Relaxed structures: Fm-3m SrO(100) on R-3c Ga2O3(01-12)

2 cells of SrO(100) on 1 of Ga2O3(01-12), with [010] along [2-1-10]; the film is strained by +3.3% and −3.2% in the plane and +0.3% along its normal. The learned potential PET-MAD placed the film on the substrate, for up to three pairs of terminations. DFT then relaxed up to 6 Å on each side of the interface, with the rest of the substrate held and the rest of the film rigid, and the same atoms of each slab alone.

The interface (20 Ga, 44 O and 14 Sr atoms), relaxed in r2SCAN+rVV10:
78
Lattice="4.9855 0 0 0 5.3197 0 0 0 48" pbc="T T F"
O 1.763 0.865 7.064
O 0.734 3.525 7.065
Ga 2.32 2.64 7.49
Ga 0.178 5.299 7.489
O 4.029 1.434 8.054
O 3.454 4.095 8.053
Ga 2.539 0.275 8.865
Ga 4.943 2.933 8.865
O 1.713 2.186 9.297
O 0.785 4.846 9.296
O 4.22 3.087 10.65
O 3.261 0.429 10.65
Ga 2.491 2.326 11.021
Ga 0.003 4.985 11.02
O 0.98 1.133 11.778
O 1.513 3.793 11.778
Ga 0 2.605 12.543
Ga 2.493 5.265 12.543
O 3.249 1.842 12.88
O 4.229 4.502 12.88
O 1.736 0.101 14.308
O 0.756 2.76 14.308
Ga 2.493 1.997 14.645
Ga 0 4.657 14.645
O 4.005 0.809 15.409
O 3.473 3.469 15.409
Ga 0 2.281 16.174
Ga 2.493 4.941 16.174
O 1.736 1.518 16.511
O 0.756 4.178 16.511
O 4.229 2.437 17.938
O 3.249 5.097 17.938
Ga 2.493 1.674 18.276
Ga 0 4.333 18.276
O 0.976 0.484 19.01
O 1.517 3.145 19.01
Ga 4.973 1.942 19.776
Ga 2.506 4.603 19.776
O 3.243 1.2 20.167
O 4.234 3.859 20.167
O 0.704 2.071 21.501
O 1.789 4.731 21.5
Ga 2.415 1.329 21.9
Ga 0.077 3.989 21.9
O 4.047 0.043 22.867
O 3.43 2.702 22.867
Ga 0.004 1.673 23.489
Ga 2.488 4.333 23.489
O 1.641 0.744 23.621
O 0.851 3.403 23.62
O 4.834 1.691 25.519
Sr 2.439 1.882 25.507
O 2.644 4.351 25.519
Sr 0.053 4.542 25.506
O 2.464 1.769 28.084
Sr 4.964 1.802 28.071
O 0.029 4.429 28.084
Sr 2.514 4.462 28.071
O 0.001 1.787 30.639
Sr 2.493 1.787 30.639
Sr 0.001 4.447 30.639
O 2.493 4.447 30.639
Sr 0.001 1.787 33.221
O 2.493 1.787 33.221
O 0.001 4.447 33.221
Sr 2.493 4.447 33.221
O 0.001 1.787 35.803
Sr 2.493 1.787 35.803
Sr 0.001 4.447 35.803
O 2.493 4.447 35.803
Sr 0 1.79 38.385
O 2.492 1.783 38.385
Sr 2.492 4.45 38.385
O 4.985 4.443 38.385
Sr 2.492 1.786 40.938
O 4.984 1.776 40.867
O 2.492 4.436 40.867
Sr 4.985 4.446 40.938

The strained slab of Fm-3m SrO(100) alone (14 O and 14 Sr atoms), relaxed in r2SCAN+rVV10:
28
Lattice="4.9855 0 0 0 5.3197 0 0 0 28.8" pbc="T T F"
Sr 2.493 1.789 6.699
Sr 0.001 4.449 6.7
O 0.001 1.775 6.759
O 2.493 4.436 6.759
Sr 0.001 1.786 9.247
O 2.493 1.785 9.221
O 0.001 4.445 9.221
Sr 2.493 4.446 9.247
O 0.001 1.786 11.819
Sr 2.494 1.786 11.819
Sr 0.001 4.446 11.819
O 2.494 4.446 11.819
Sr 0.001 1.786 14.401
O 2.494 1.786 14.401
O 0.001 4.446 14.401
Sr 2.494 4.446 14.401
O 0.001 1.786 16.983
Sr 2.494 1.786 16.983
Sr 0.001 4.446 16.983
O 2.494 4.446 16.983
Sr 0.001 1.789 19.566
O 2.493 1.782 19.565
O 0 4.442 19.565
Sr 2.493 4.449 19.566
O 0 1.775 22.047
O 2.493 4.435 22.047
Sr 2.493 1.785 22.119
Sr 0 4.445 22.119
